Relaxed point defects in HfMo7 (Im-3m)

Each is one defect in a periodic cell, named by the atoms that it adds and removes. Nearby atoms may have rearranged, and its site needn't be the most stable one. Unless it was free, the lattice is the bulk crystal's, which may come from another functional.

One Hf vacancy (Hf7Mo56), relaxed in r2SCAN:
63
Lattice="6.3656 6.3656 -6.3656 6.3656 6.3656 6.3656 6.3656 -6.3656 6.3656" pbc="T T T"
Mo 4.823 4.823 -4.823
Hf 3.183 3.183 -3.183
Mo 6.366 3.199 -3.199
Mo 6.366 6.366 -3.205
Mo 4.762 1.592 -1.592
Mo 7.969 1.592 -1.592
Mo 4.774 4.774 -1.604
Mo 7.957 4.774 -1.604
Mo 7.957 7.957 -1.604
Mo 1.542 1.542 -1.542
Mo 3.161 0 0
Hf 6.366 0 0
Mo 9.57 0 0
Mo 3.167 3.167 0
Mo 6.366 3.183 0
Mo 9.564 3.167 0
Hf 6.366 6.366 0
Mo 9.548 6.366 0
Mo 9.564 9.564 0
Mo 1.542 -1.542 1.542
Mo 1.542 1.542 1.542
Mo 11.189 1.542 1.542
Mo 4.762 -1.592 1.592
Mo 7.969 -1.592 1.592
Mo 4.762 1.592 1.592
Mo 7.969 1.592 1.592
Mo 4.774 4.774 1.604
Mo 7.957 4.774 1.604
Mo 11.139 4.762 1.592
Mo 7.957 7.957 1.604
Mo 11.139 7.969 1.592
Hf 3.183 -3.183 3.183
Mo 6.366 -3.199 3.199
Mo 3.167 0 3.167
Mo 6.366 0 3.183
Mo 9.564 0 3.167
Hf 3.183 3.183 3.183
Mo 6.366 3.199 3.199
Hf 9.548 3.183 3.183
Mo 12.731 3.167 3.167
Mo 6.366 6.366 3.205
Mo 9.532 6.366 3.199
Mo 12.731 6.366 3.183
Mo 4.823 -4.823 4.823
Mo 4.774 -1.604 4.774
Mo 7.957 -1.604 4.774
Mo 4.774 1.604 4.774
Mo 7.957 1.604 4.774
Mo 11.139 1.592 4.762
Mo 4.823 4.823 4.823
Mo 7.908 4.823 4.823
Mo 11.127 4.774 4.774
Mo 14.335 4.774 4.774
Mo 6.366 -3.205 6.366
Hf 6.366 0 6.366
Mo 9.548 0 6.366
Mo 6.366 3.205 6.366
Mo 9.532 3.199 6.366
Mo 12.731 3.183 6.366
Mo 7.957 -1.604 7.957
Mo 7.957 1.604 7.957
Mo 11.139 1.592 7.969
Mo 9.564 0 9.564

Cu in place of one Hf atom (CuHf7Mo56), relaxed in r2SCAN:
64
Lattice="6.3656 6.3656 -6.3656 6.3656 6.3656 6.3656 6.3656 -6.3656 6.3656" pbc="T T T"
Mo 4.807 4.805 -4.802
Hf 3.187 3.185 -3.181
Mo 6.37 3.195 -3.192
Mo 6.369 6.368 -3.221
Mo 1.566 1.565 -1.561
Mo 4.766 1.593 -1.589
Mo 7.973 1.593 -1.589
Mo 4.779 4.777 -1.602
Mo 7.96 4.777 -1.602
Mo 7.96 7.958 -1.602
Cu 0.004 0.002 0.001
Mo 3.147 0.002 0.001
Hf 6.37 0.002 0.001
Mo 9.592 0.002 0.001
Mo 3.176 3.175 0.001
Mo 6.369 3.185 0.001
Mo 9.563 3.175 0.001
Hf 6.369 6.368 0.002
Mo 9.552 6.368 0.001
Mo 9.563 9.561 0.001
Mo 1.566 -1.561 1.564
Mo 4.766 -1.588 1.592
Mo 7.973 -1.588 1.592
Mo 1.566 1.565 1.564
Mo 4.766 1.593 1.592
Mo 7.973 1.593 1.592
Mo 11.172 1.565 1.564
Mo 4.779 4.777 1.605
Mo 7.96 4.777 1.605
Mo 11.144 4.764 1.592
Mo 7.96 7.958 1.605
Mo 11.144 7.971 1.592
Hf 3.187 -3.181 3.184
Mo 6.37 -3.191 3.195
Mo 3.176 0.002 3.174
Mo 6.369 0.002 3.184
Mo 9.563 0.002 3.174
Hf 3.187 3.185 3.184
Mo 6.37 3.195 3.195
Hf 9.552 3.185 3.184
Mo 12.735 3.175 3.174
Mo 6.37 6.368 3.224
Mo 9.542 6.368 3.195
Mo 12.735 6.368 3.184
Mo 4.807 -4.801 4.804
Mo 4.779 -1.601 4.776
Mo 7.96 -1.602 4.776
Mo 4.779 1.606 4.776
Mo 7.96 1.606 4.776
Mo 11.144 1.593 4.763
Mo 4.807 4.805 4.804
Mo 7.932 4.805 4.804
Mo 11.131 4.777 4.776
Mo 14.339 4.777 4.776
Mo 6.369 -3.221 6.367
Hf 6.369 0.002 6.367
Mo 9.552 0.002 6.367
Mo 6.37 3.225 6.367
Mo 9.542 3.195 6.367
Mo 12.735 3.185 6.367
Mo 7.96 -1.601 7.958
Mo 7.96 1.606 7.958
Mo 11.144 1.593 7.971
Mo 9.563 0.002 9.56

Cu in place of one Mo atom (CuHf8Mo55), relaxed in r2SCAN:
64
Lattice="6.3656 6.3656 -6.3656 6.3656 6.3656 6.3656 6.3656 -6.3656 6.3656" pbc="T T T"
Mo 4.783 4.783 -4.775
Hf 3.182 3.182 -3.182
Mo 6.368 3.183 -3.181
Mo 6.36 6.36 -3.168
Mo 1.6 1.6 -1.56
Mo 4.773 1.591 -1.59
Mo 4.774 4.774 -1.591
Mo 7.957 4.776 -1.593
Mo 7.948 7.948 -1.623
Hf 0.014 0.014 0.014
Hf 6.365 0.001 0.001
Mo 3.189 3.189 -0.015
Mo 6.366 3.18 -0.002
Mo 9.548 3.185 0.003
Hf 6.367 6.367 -0.001
Mo 9.546 6.364 0
Mo 9.549 9.549 -0.008
Mo 1.6 -1.56 1.6
Mo 4.773 -1.59 1.591
Cu 1.591 1.591 1.591
Mo 4.742 1.583 1.583
Mo 7.957 1.591 1.591
Mo 11.172 1.6 1.6
Mo 4.765 4.765 1.593
Mo 7.954 4.774 1.595
Mo 11.141 4.773 1.591
Mo 7.957 7.957 1.591
Mo 11.14 7.96 1.588
Hf 3.182 -3.182 3.182
Mo 6.368 -3.181 3.183
Mo 3.189 -0.015 3.189
Mo 6.366 -0.002 3.18
Mo 9.548 0.003 3.185
Hf 3.169 3.169 3.169
Mo 6.358 3.184 3.184
Hf 9.549 3.182 3.182
Mo 12.716 3.189 3.189
Mo 6.365 6.365 3.19
Mo 9.55 6.368 3.183
Mo 12.729 6.366 3.18
Mo 4.783 -4.775 4.783
Mo 4.774 -1.591 4.774
Mo 7.957 -1.593 4.776
Mo 4.765 1.593 4.765
Mo 7.954 1.595 4.774
Mo 11.141 1.591 4.773
Mo 4.774 4.774 4.774
Mo 7.956 4.783 4.783
Mo 11.14 4.774 4.774
Mo 14.324 4.765 4.765
Mo 14.326 7.954 4.774
Mo 6.36 -3.168 6.36
Hf 6.367 -0.001 6.367
Mo 9.546 0 6.364
Mo 6.365 3.19 6.365
Mo 9.55 3.183 6.368
Mo 12.729 3.18 6.366
Mo 9.563 6.36 6.36
Mo 15.922 6.365 6.365
Mo 7.948 -1.623 7.948
Mo 7.957 1.591 7.957
Mo 11.14 1.588 7.96
Mo 14.326 4.774 7.954
Mo 9.549 -0.008 9.549
